BaCaSr2Zn2Bi4 (Cm)

This crystal was modelled from BaSrCdBi2 (Cmc21; itself a constructed crystal) by replacing Cd by Zn, then replacing 50% of the Ba by Ca in an ordered pattern.

Structure relaxed by HSE06 in the program VASP. Relaxed separately: r2SCAN (VASP) and the machine-learned potential PET-OMat-S+D3(BJ).

Computing times, on virtual CPUs of a shared Intel Xeon server
Method | k-points | One run
HSE06 (VASP) | 3×2×3 | 9.6 min on 16 CPUs
r2SCAN (VASP) | 5×3×5 | 4.2 min on 8 CPUs
M06-SX (VASP) | 3×2×3 | 7.6 min on 16 CPUs
G0W0@HSE06 (VASP) | 2×1×2 | 15 min on 16 CPUs
evGW0@r2SCAN (VASP) | 2×1×2 | 11 min on 16 CPUs
PET-OMat-S+D3(BJ) | n/a | under 1 s on 1 CPU
One run is the wall time to compute the 10-atom cell from scratch, at fixed geometry with those k-points, plus any analysis of its bands, orbitals and charges, which differs between methods. Semilocal runs correct the energies, forces and stresses of HSE06 (VASP) for a coarse k-mesh, and a single run's time leaves them out.

Spin-orbit coupling is left out of the properties listed below, though the crystal holds Bi. The HSE06 k-mesh is coarse, which can put its gap about 0.05 eV off.

Property | HSE06 | r2SCAN | PET-OMat-S+D3(BJ)
Band gap (eV) | 0.28 | 0.18 | n/a
Formation energy (eV/atom) | −0.807 | −0.837 | −0.658
Volume per atom (Å³) | 34.18 | 34.07 | 32.81
Bulk modulus (GPa) | n/a | n/a | 31

The HSE06 gap is so narrow that the bands may be crossed or inverted. The self-consistent evGW0@r2SCAN in the program VASP gives a band gap of 0.24 eV. AK13 in the program VASP disagrees on the band gap, giving 0.72 eV.

At 0 K, PET-OMat-S+D3(BJ) finds a vibration that is very soft or unstable. Its HSE06 energy of mixing from BaSrZnBi2 and CaSrZnBi2 in the Cmc21 structure is +4 meV/atom.

{"space_group": "Cm (No. 8)", "abc_angstrom": [17.806, 4.782, 8.044], "angles": [90, 93.35, 90], "sites": [["Sr", "2a", 0.9742, 0, 0.1947], ["Sr", "2a", 0.0212, 0, 0.697], ["Zn", "2a", 0.5899, 0, 0.3546], ["Zn", "2a", 0.4118, 0, 0.8387], ["Ca", "2a", 0.7959, 0, 0.5168], ["Ba", "2a", 0.2116, 0, 0.0301], ["Bi", "2a", 0.8359, 0, 0.9053], ["Bi", "2a", 0.1675, 0, 0.4597], ["Bi", "2a", 0.5652, 0, 0.9884], ["Bi", "2a", 0.4268, 0, 0.4713]]}